Relaxed surfaces of ScTeRh (F-43m)

Miller indices refer to the conventional cell with roughly a = 6.3 Å. A slab's termination, or an adsorbate's site, needn't be the most stable one. Unless it was free, the lattice is the bulk crystal's, which may come from another functional.

A (110) slab (7 Rh, 7 Sc and 7 Te atoms), relaxed in r2SCAN:
21
Lattice="4.4379 0 0 0 6.2761 0 0 0 28.2136" pbc="T T F"
Te 0 3.249 7.283
Sc 0 0.09 7.601
Rh 2.219 1.566 7.677
Sc 2.219 3.107 9.628
Rh 0 4.74 9.698
Te 2.219 6.224 9.699
Rh 2.219 1.534 11.895
Te 0 3.105 11.878
Sc 0 6.252 11.899
Sc 2.219 3.103 14.107
Rh 0 4.671 14.107
Te 2.219 6.239 14.107
Rh 2.219 1.534 16.319
Te 0 3.105 16.335
Sc 0 6.252 16.314
Rh 0 4.74 18.516
Te 2.219 6.224 18.515
Sc 2.219 3.107 18.585
Rh 2.219 1.566 20.537
Sc 0 0.09 20.612
Te 0 3.249 20.931

A (100) slab (10 Rh, 10 Sc and 10 Te atoms), relaxed in r2SCAN:
30
Lattice="6.2761 0 0 0 6.2761 0 0 0 30.5902" pbc="T T F"
Rh 1.569 4.707 7.887
Te 3.27 0.132 8.905
Te 6.144 3.006 8.905
Sc 3.056 3.22 9.121
Sc 0.082 6.194 9.121
Rh 1.569 1.569 10.631
Rh 4.707 4.707 10.631
Sc 3.138 -0.001 12.125
Sc 0 3.139 12.125
Te 3.137 3.139 12.179
Te 0.001 6.275 12.179
Rh 4.707 1.569 13.724
Rh 1.569 4.707 13.727
Sc 0 0 15.295
Te 3.139 0 15.295
Sc 3.138 3.138 15.295
Te 6.275 3.138 15.295
Rh 1.569 1.569 16.863
Rh 4.707 4.707 16.866
Te 0.001 0.001 18.411
Te 3.137 3.137 18.411
Sc 3.138 0.001 18.465
Sc 0 3.137 18.465
Rh 4.707 1.569 19.959
Rh 1.569 4.707 19.959
Sc 0.082 0.082 21.47
Sc 3.056 3.056 21.47
Te 6.144 3.27 21.685
Te 3.27 6.144 21.685
Rh 1.569 1.569 22.703

A (331) slab (10 Rh, 10 Sc and 10 Te atoms), relaxed in r2SCAN with the first 12 atoms held:
30
Lattice="4.4379 0 0 2.2189 9.6721 0 0 0 28.5784" pbc="T T F"
Te 4.438 4.072 11.769
Rh 2.219 2.545 12.129
Sc 4.438 1.018 12.489
Te 2.219 7.636 13.209
Rh 4.438 6.109 13.569
Sc 2.219 4.582 13.929
Te 2.219 1.527 14.649
Rh 0 0 15.009
Sc 4.438 8.145 15.369
Te 4.438 5.091 16.089
Rh 2.219 3.563 16.449
Sc 4.438 2.036 16.809
Te 4.438 2.944 7.42
Rh 2.219 1.535 8.043
Sc 4.438 0.023 8.289
Te 2.219 6.689 8.774
Rh 4.438 5.077 9.321
Sc 2.219 3.617 9.551
Te 2.219 0.488 10.392
Rh 2.219 8.691 10.714
Sc 4.438 7.074 10.971
Te 2.219 8.648 17.543
Rh 4.438 7.173 17.875
Sc 2.219 5.612 18.264
Te 2.219 2.49 18.944
Rh 4.438 1.034 19.286
Sc 4.438 9.146 19.696
Rh 2.219 4.54 20.526
Te 4.438 6.241 20.554
Sc 4.438 3.169 20.874

A (210) slab (20 Rh, 20 Sc and 20 Te atoms), relaxed in r2SCAN with the first 26 atoms held:
60
Lattice="7.6866 0 0 -2.5622 11.4585 0 0 0 28.9338" pbc="T T F"
Rh 0 1.719 11.66
Rh 2.562 7.448 11.66
Sc 5.124 1.146 12.362
Te 6.406 4.01 12.362
Sc 0 6.875 12.362
Te 1.281 9.74 12.362
Rh 3.843 3.438 13.064
Rh -1.281 9.167 13.064
Te 0 0 13.765
Sc 1.281 2.865 13.765
Te 2.562 5.729 13.765
Sc 3.843 8.594 13.765
Rh 0 5.156 14.467
Rh 2.562 10.886 14.467
Te 3.843 1.719 15.169
Sc 5.124 4.583 15.169
Te -1.281 7.448 15.169
Sc 0 10.313 15.169
Rh 1.281 1.146 15.87
Rh 3.843 6.875 15.87
Sc 6.406 0.573 16.572
Te 0 3.438 16.572
Sc 1.281 6.302 16.572
Te 2.562 9.167 16.572
Rh 5.124 2.865 17.274
Rh 0 8.594 17.274
Rh 6.204 2.532 7.789
Te 5.115 4.924 7.956
Te 0.082 10.36 8.064
Sc 3.99 1.872 8.344
Sc -1.13 7.56 8.378
Rh 2.662 4.023 9.047
Rh 5.201 9.652 9.055
Te 6.484 0.535 9.455
Te 1.31 6.354 9.465
Sc -0.051 3.495 9.596
Sc 2.544 9.195 9.567
Rh 3.92 0.033 10.322
Rh -1.264 5.801 10.313
Sc 3.858 5.127 10.919
Sc -1.253 10.867 10.925
Te 2.529 2.277 10.969
Te 5.083 7.995 11.006
Te 3.876 5.118 17.938
Sc 2.536 2.288 18.008
Sc 5.087 8.022 18.016
Te -1.295 10.841 17.953
Rh 1.335 4.654 18.62
Rh 3.807 10.38 18.611
Sc 6.489 4.004 19.345
Sc 1.308 9.755 19.359
Te 5.071 1.181 19.466
Te -0.002 6.928 19.479
Rh 2.497 0.592 19.873
Rh 5.013 6.357 19.895
Sc 2.566 5.929 20.546
Sc -0.005 0.179 20.602
Te 3.815 8.712 20.892
Te 1.561 3.066 20.96
Rh 6.738 2.297 21.142
